Relaxed structures from a DFT study of one added water molecule (whole or as two hydroxyls) in amorphous In-Zn oxide (In:Zn = 1:3)

They can include metastable forms and reference structures, such as a clean host or a free molecule. Learned potentials proposed many of the starting structures, and made any amorphous part.

A periodic cell (H2In18O82Zn54), relaxed in r2SCAN:
156
Lattice="12.2725 0 0 0 12.2725 0 0 0 12.2725" pbc="T T T"
Zn 2.063 0.496 0.131
O 0.283 9.112 0.093
O 6.909 1.697 0.269
Zn 2.313 9.336 0.328
Zn 3.206 3.161 0.439
O 0.02 12.08 0.394
In 9.024 1.523 0.47
Zn 5.411 4.988 0.633
O 4.75 6.832 0.646
H 10.347 6.95 0.605
O 9.293 10.48 0.578
In 10.624 4.361 0.706
O 10.966 2.348 0.9
Zn 8.696 8.579 0.968
O 0.425 4.527 1.127
O 7.304 5.336 1.192
O 1.941 7.463 1.313
O 10.312 7.606 1.401
O 2.036 1.92 1.506
Zn 5.221 11.094 1.479
O 3.898 9.621 1.559
Zn 5.705 2.147 1.751
O 4.518 3.693 1.823
Zn 12.043 8.529 1.917
Zn 0.336 2.679 2.189
O 9.008 0.58 2.295
Zn 1.058 5.899 2.327
O 7.033 10.795 2.318
Zn 7.003 6.737 2.438
Zn 0.182 11.8 2.355
O 4.941 0.436 2.547
In 3.774 7.482 2.462
Zn 9.443 10.878 2.522
O 9.97 4.713 2.683
Zn 8.031 4.2 2.801
O 8.233 8.254 2.831
Zn 3.095 1.088 2.934
O 11.367 10.2 2.877
Zn 7.215 0.394 3.064
O 7.079 2.598 3.156
O 2.775 5.76 3.205
O 2.035 11.687 3.241
O 11.998 1.168 3.274
O 12.094 7.089 3.332
Zn 3.244 10.221 3.3
In 9.871 6.872 3.475
O 5.63 7.508 3.553
In 6.695 9.393 3.801
Zn 10.142 0.907 3.857
In 3.746 4.16 3.874
O 7.98 5.779 4.027
O 2.784 8.468 4.073
O 0.506 3.653 4.274
Zn 10.873 3.996 4.285
O 3.899 2.14 4.438
O 9.384 11.395 4.507
Zn 1.073 7.832 4.639
O 4.838 10.148 4.595
Zn 4.842 12.109 4.815
O 6.681 0.412 4.947
O 5.488 4.592 4.951
Zn 0.113 1.818 5.133
In 6.186 2.555 5.091
Zn 1.545 11.461 5.14
O 10.307 2.303 5.2
Zn 6.249 6.366 5.15
O 10.211 8.158 5.2
In 10.998 10.235 5.212
O 0.743 9.598 5.548
Zn 3.856 8.603 5.618
O 12.051 12.085 5.646
O 10.348 5.246 5.702
O 7.523 9.539 5.741
Zn 8.423 4.944 5.816
Zn 1.038 4.71 5.856
Zn 7.993 11.503 5.912
O 3.218 12.231 5.94
O 2.929 4.276 5.95
O 0.926 6.666 6.218
Zn 11.333 6.931 6.226
O 7.691 3.253 6.437
O 5.084 7.376 6.548
In 3.214 2.251 6.585
O 7.671 6.516 6.669
O 1.162 1.889 6.876
Zn 4.041 5.536 6.856
In 8.899 8.28 6.92
Zn 6.038 9.123 6.907
O 5.259 1.872 6.97
In 9.405 2.128 7.052
O 3.303 9.229 7.436
Zn 1.287 9.413 7.363
O 10.134 10.018 7.364
Zn 0.164 0.195 7.487
O 8.307 0.341 7.531
O 5.778 10.952 7.586
O 0.206 4.526 7.739
Zn 10.593 4.961 7.73
In 3.644 11.303 7.746
Zn 6.415 3.153 8.036
Zn 6.323 0.543 8.086
O 5.434 4.766 8.089
O 10.358 6.944 8.051
O 10.971 1.248 8.247
O 1.53 11.258 8.17
Zn 0.982 6.314 8.364
O 9.399 3.705 8.531
O 2.938 6.124 8.467
In 6.625 6.468 8.498
O 7.39 8.513 8.522
In 0.697 2.78 8.803
O 2.918 3.06 8.8
O 0.668 8.356 8.799
Zn 11.194 9.241 8.796
In 9.672 11.977 9.12
In 3.62 8 9.156
Zn 6.475 10.264 9.295
O 4.296 0.056 9.424
H 8.552 4.974 9.374
O 6.64 1.873 9.543
In 4.043 4.723 9.767
O 8.115 5.743 9.824
O 11.465 11.006 9.845
Zn 3.175 1.561 9.963
O 5.159 6.732 9.973
Zn 9.996 2.875 10.139
Zn 10.591 6.672 10.089
O 4.977 9.381 10.107
O 8.139 10.834 10.068
Zn 1.115 11.475 10.057
Zn 8.486 8.786 10.182
O 1.212 1.168 10.296
O 0.228 6.184 10.285
O 10.334 8.608 10.485
O 11.884 3.301 10.582
Zn 0.682 7.997 10.799
O 9.893 0.982 10.885
Zn 4.157 10.922 10.893
Zn 7.041 3.093 11.039
O 2.644 8.076 10.992
Zn 5.623 0.972 11.168
O 5.488 4.138 11.185
Zn 0.743 4.699 11.396
O 2.71 4.682 11.511
Zn 5.582 7.929 11.489
O 2.379 11.043 11.525
Zn 11.852 1.448 11.575
O 8.85 3.501 11.686
O 3.826 1.531 11.786
Zn 8.187 5.479 11.758
O 10.071 5.979 11.847
O 7.398 8.55 11.818
In 11.102 10.47 11.835
O 5.776 11.415 11.906
Zn 7.546 10.733 12.012
Zn 2.887 6.516 12.137

A periodic cell (H2In18O82Zn54), relaxed in HSE06:
156
Lattice="12.2725 0 0 0 12.2725 0 0 0 12.2725" pbc="T T T"
Zn 2.062 0.503 0.097
O 0.276 9.116 0.097
O 6.919 1.702 0.275
Zn 2.319 9.334 0.32
Zn 3.22 3.156 0.434
O 0.016 12.084 0.386
In 9.025 1.545 0.482
Zn 5.415 4.99 0.631
H 10.337 6.947 0.616
O 9.302 10.484 0.566
In 10.628 4.375 0.741
O 4.761 6.839 0.652
O 10.96 2.368 0.891
Zn 8.695 8.596 0.968
O 0.419 4.534 1.13
O 7.303 5.338 1.199
O 1.959 7.464 1.305
O 10.297 7.598 1.403
O 2.04 1.913 1.492
Zn 5.242 11.092 1.485
O 3.907 9.623 1.557
Zn 5.714 2.146 1.767
O 4.526 3.688 1.819
Zn 12.018 8.539 1.918
Zn 0.344 2.671 2.18
O 9.014 0.587 2.292
Zn 1.071 5.913 2.323
O 7.042 10.788 2.346
Zn 7 6.737 2.446
Zn 0.186 11.807 2.355
In 3.772 7.482 2.459
Zn 9.442 10.888 2.518
O 4.947 0.431 2.557
O 9.966 4.716 2.7
Zn 8.015 4.213 2.809
O 8.224 8.251 2.823
Zn 3.095 1.083 2.928
O 11.36 10.212 2.875
Zn 7.228 0.387 3.082
O 7.088 2.591 3.168
O 2.798 5.746 3.182
O 2.04 11.68 3.243
O 11.995 1.175 3.272
O 12.088 7.094 3.319
Zn 3.247 10.209 3.292
In 9.862 6.875 3.467
O 5.622 7.512 3.551
In 6.693 9.38 3.805
Zn 10.149 0.898 3.869
In 3.769 4.165 3.872
O 7.985 5.789 4.033
O 2.777 8.459 4.065
O 0.493 3.65 4.299
Zn 10.863 3.991 4.308
O 3.882 2.153 4.43
O 9.392 11.392 4.514
Zn 1.06 7.836 4.639
O 4.84 10.138 4.594
Zn 4.852 12.096 4.819
O 5.514 4.572 4.92
O 6.685 0.415 4.962
Zn 0.098 1.823 5.141
In 6.197 2.549 5.092
Zn 1.542 11.459 5.137
O 10.292 2.293 5.219
Zn 6.234 6.361 5.151
O 10.205 8.14 5.183
In 10.995 10.229 5.216
O 0.732 9.599 5.549
Zn 3.848 8.605 5.611
O 12.053 12.086 5.641
O 10.336 5.224 5.729
O 7.525 9.526 5.732
Zn 8.412 4.947 5.826
O 2.949 4.283 5.947
Zn 1.051 4.713 5.866
Zn 8.004 11.494 5.921
O 3.223 12.228 5.941
O 0.912 6.668 6.214
Zn 11.314 6.914 6.23
O 7.687 3.246 6.445
O 5.07 7.376 6.534
In 3.214 2.256 6.559
O 7.654 6.52 6.676
O 1.176 1.894 6.893
Zn 4.022 5.55 6.887
In 8.899 8.262 6.903
Zn 6.048 9.111 6.901
O 5.246 1.879 6.955
In 9.394 2.122 7.063
O 10.141 9.973 7.322
O 3.304 9.225 7.446
Zn 1.29 9.411 7.365
Zn 0.156 0.204 7.481
O 8.306 0.339 7.544
O 5.769 10.943 7.578
Zn 10.606 4.943 7.739
In 3.636 11.293 7.733
O 0.223 4.527 7.753
Zn 6.391 3.155 8.028
Zn 6.309 0.545 8.072
O 5.43 4.778 8.099
O 10.347 6.927 8.053
O 10.949 1.23 8.245
O 1.525 11.258 8.161
Zn 0.977 6.326 8.373
O 9.403 3.692 8.534
O 2.938 6.137 8.491
In 6.634 6.462 8.507
O 7.392 8.505 8.511
In 0.737 2.796 8.808
O 2.932 3.072 8.806
O 0.643 8.366 8.796
Zn 11.168 9.249 8.799
In 3.632 8.004 9.161
In 9.658 12.017 9.156
Zn 6.471 10.251 9.277
O 4.286 0.04 9.398
H 8.549 4.966 9.371
O 6.615 1.871 9.54
In 4.047 4.73 9.775
O 8.102 5.719 9.824
Zn 3.187 1.552 9.943
O 11.437 11.015 9.855
O 5.166 6.742 9.963
O 8.137 10.837 10.047
Zn 1.105 11.478 10.044
Zn 10.604 6.677 10.102
O 4.975 9.383 10.106
Zn 10.011 2.902 10.157
Zn 8.486 8.791 10.171
O 1.22 1.167 10.29
O 0.233 6.191 10.298
O 10.329 8.605 10.484
O 11.908 3.296 10.565
Zn 0.69 8.009 10.791
O 9.878 1 10.901
Zn 4.16 10.933 10.885
Zn 7.038 3.084 11.034
O 2.649 8.079 10.981
Zn 5.63 0.97 11.183
O 5.496 4.153 11.176
Zn 0.746 4.702 11.403
O 2.718 4.687 11.511
Zn 5.585 7.937 11.487
O 2.377 11.038 11.511
Zn 11.843 1.45 11.567
O 8.846 3.502 11.695
O 3.83 1.531 11.768
Zn 8.201 5.466 11.765
O 7.402 8.561 11.809
In 11.111 10.475 11.84
O 10.08 5.964 11.859
O 5.781 11.414 11.908
Zn 7.553 10.727 11.981
Zn 2.908 6.525 12.132
